Relaxed crystal structures

RbAl3Sn2As6 (I-4m2), relaxed in r2SCAN+rVV10:
{"group": "I-4m2", "cell": {"a": 4.069, "c": 38.116}, "sites": [["Rb", "2d", 0, 0.5, 0.75], ["Al", "2a", 0, 0, 0], ["Al", "4e", 0, 0, 0.5733], ["Sn", "4e", 0, 0, 0.1546], ["As", "4f", 0, 0.5, 0.0366], ["As", "4f", 0, 0.5, 0.8906], ["As", "4f", 0, 0.5, 0.1951]]}

LaSnAsO (P-3m1), relaxed in r2SCAN+rVV10:
{"group": "P-3m1", "cell": {"a": 4.102, "c": 12.405}, "sites": [["La", "2d", "1/3", "2/3", 0.8792], ["O", "2d", "1/3", "2/3", 0.0707], ["As", "2c", 0, 0, 0.2941], ["Sn", "2d", "1/3", "2/3", 0.4064]]}

Ca2Be3SnAs4 (R-3m), relaxed in r2SCAN+rVV10:
{"group": "R-3m", "cell": {"a": 3.935, "c": 87.874}, "sites": [["Ca", "6c", 0, 0, 0.0382], ["Ca", "6c", 0, 0, 0.1145], ["Be", "6c", 0, 0, 0.3428], ["Be", "6c", 0, 0, 0.7335], ["Be", "6c", 0, 0, 0.4192], ["Sn", "6c", 0, 0, 0.8194], ["As", "6c", 0, 0, 0.6835], ["As", "6c", 0, 0, 0.3929], ["As", "6c", 0, 0, 0.7599], ["As", "6c", 0, 0, 0.4694]]}

CaSn2As2 (R-3m), no spin, relaxed in r2SCAN+rVV10:
{"group": "R-3m", "cell": {"a": 4.156, "c": 26.005}, "sites": [["Ca", "3a", 0, 0, 0], ["As", "6c", 0, 0, 0.403], ["Sn", "6c", 0, 0, 0.2102]]}

Ca4Th3Sn2As8 (R-3m), relaxed in r2SCAN+rVV10:
{"group": "R-3m", "cell": {"a": 4.24, "c": 87.844}, "sites": [["Th", "3a", 0, 0, 0], ["Th", "6c", 0, 0, 0.412], ["Ca", "6c", 0, 0, 0.706], ["Ca", "6c", 0, 0, 0.1178], ["Sn", "6c", 0, 0, 0.8206], ["As", "6c", 0, 0, 0.3525], ["As", "6c", 0, 0, 0.0597], ["As", "6c", 0, 0, 0.7646], ["As", "6c", 0, 0, 0.4718]]}

Th5Sn2As4N4 (R-3m), relaxed in r2SCAN+rVV10:
{"group": "R-3m", "cell": {"a": 4.076, "c": 69.408}, "sites": [["Th", "3a", 0, 0, 0], ["Th", "6c", 0, 0, 0.723], ["Th", "6c", 0, 0, 0.098], ["Sn", "6c", 0, 0, 0.8168], ["As", "6c", 0, 0, 0.3588], ["As", "6c", 0, 0, 0.4633], ["N", "6c", 0, 0, 0.0646], ["N", "6c", 0, 0, 0.7571]]}

Th3Mg4Sn2As8 (R-3m), relaxed in r2SCAN+rVV10:
{"group": "R-3m", "cell": {"a": 4.154, "c": 82.925}, "sites": [["Th", "3a", 0, 0, 0], ["Th", "6c", 0, 0, 0.4109], ["Mg", "6c", 0, 0, 0.7053], ["Mg", "6c", 0, 0, 0.1156], ["Sn", "6c", 0, 0, 0.8198], ["As", "6c", 0, 0, 0.354], ["As", "6c", 0, 0, 0.0573], ["As", "6c", 0, 0, 0.7653], ["As", "6c", 0, 0, 0.4694]]}

Sr4Th3Sn2As8 (R-3m), relaxed in r2SCAN+rVV10:
{"group": "R-3m", "cell": {"a": 4.313, "c": 91.092}, "sites": [["Th", "3a", 0, 0, 0], ["Th", "6c", 0, 0, 0.4124], ["Sr", "6c", 0, 0, 0.7062], ["Sr", "6c", 0, 0, 0.1186], ["Sn", "6c", 0, 0, 0.8212], ["As", "6c", 0, 0, 0.3514], ["As", "6c", 0, 0, 0.0611], ["As", "6c", 0, 0, 0.7639], ["As", "6c", 0, 0, 0.4733]]}

Sr4Th3Sn2As8 (R-3m), relaxed in HSEsol:
{"group": "R-3m", "cell": {"a": 4.285, "c": 90.389}, "sites": [["Th", "3a", 0, 0, 0], ["Th", "6c", 0, 0, 0.4126], ["Sr", "6c", 0, 0, 0.7063], ["Sr", "6c", 0, 0, 0.1188], ["Sn", "6c", 0, 0, 0.8213], ["As", "6c", 0, 0, 0.3514], ["As", "6c", 0, 0, 0.0612], ["As", "6c", 0, 0, 0.764], ["As", "6c", 0, 0, 0.4736]]}

Li3ThSnAs3 (R-3m), relaxed in r2SCAN+rVV10:
{"group": "R-3m", "cell": {"a": 4.254, "c": 67.594}, "sites": [["Th", "6c", 0, 0, 0.0517], ["Li", "6c", 0, 0, 0.679], ["Li", "6c", 0, 0, 0.4243], ["Li", "6c", 0, 0, 0.7824], ["Sn", "6c", 0, 0, 0.1505], ["As", "6c", 0, 0, 0.3602], ["As", "6c", 0, 0, 0.7432], ["As", "6c", 0, 0, 0.4634]]}

Ca4Th3Sn2As8 (R-3m), relaxed in r2SCAN+rVV10:
{"group": "R-3m", "cell": {"a": 4.221, "c": 88.914}, "sites": [["Th", "3a", 0, 0, 0], ["Th", "6c", 0, 0, 0.4111], ["Ca", "6c", 0, 0, 0.7055], ["Ca", "6c", 0, 0, 0.1165], ["Sn", "6c", 0, 0, 0.1545], ["As", "6c", 0, 0, 0.3524], ["As", "6c", 0, 0, 0.0591], ["As", "6c", 0, 0, 0.7639], ["As", "6c", 0, 0, 0.472]]}

ThSnAsN (P-3m1), no spin, relaxed in r2SCAN+rVV10:
{"group": "P-3m1", "cell": {"a": 4.048, "c": 12.607}, "sites": [["Th", "2d", "1/3", "2/3", 0.885], ["N", "2d", "1/3", "2/3", 0.0724], ["As", "2c", 0, 0, 0.2937], ["Sn", "2d", "1/3", "2/3", 0.5905]]}

Sr4Th3Sn2As8 (P-3m1), relaxed in HSEsol:
{"group": "P-3m1", "cell": {"a": 4.276, "c": 30.243}, "sites": [["Th", "1a", 0, 0, 0], ["Th", "2c", 0, 0, 0.2383], ["Sr", "2d", "1/3", "2/3", 0.8809], ["Sr", "2d", "1/3", "2/3", 0.3567], ["Sn", "2d", "1/3", "2/3", 0.5359], ["As", "2d", "1/3", "2/3", 0.0541], ["As", "2d", "1/3", "2/3", 0.1842], ["As", "2d", "1/3", "2/3", 0.7075], ["As", "2c", 0, 0, 0.4209]]}

Sr3Th2Sn2As6 (P-3m1), relaxed in HSEsol:
{"group": "P-3m1", "cell": {"a": 4.256, "c": 23.291}, "sites": [["Sr", "1a", 0, 0, 0], ["Sr", "2d", "1/3", "2/3", 0.3099], ["Th", "2d", "1/3", "2/3", 0.8454], ["Sn", "2d", "1/3", "2/3", 0.5475], ["As", "2d", "1/3", "2/3", 0.0838], ["As", "2c", 0, 0, 0.2252], ["As", "2c", 0, 0, 0.3959]]}

Li3ThSnAs3 (R-3m), relaxed in HSEsol:
{"group": "R-3m", "cell": {"a": 4.143, "c": 69.08}, "sites": [["Th", "6c", 0, 0, 0.0519], ["Li", "6c", 0, 0, 0.3455], ["Li", "6c", 0, 0, 0.4249], ["Li", "6c", 0, 0, 0.7822], ["Sn", "6c", 0, 0, 0.1508], ["As", "6c", 0, 0, 0.693], ["As", "6c", 0, 0, 0.7446], ["As", "6c", 0, 0, 0.4642]]}

Sr3Th2Sn2As6 (R-3m), relaxed in r2SCAN+rVV10:
{"group": "R-3m", "cell": {"a": 4.303, "c": 69.612}, "sites": [["Sr", "3a", 0, 0, 0], ["Sr", "6c", 0, 0, 0.7703], ["Th", "6c", 0, 0, 0.3852], ["Sn", "6c", 0, 0, 0.1507], ["As", "6c", 0, 0, 0.6948], ["As", "6c", 0, 0, 0.0756], ["As", "6c", 0, 0, 0.4649]]}
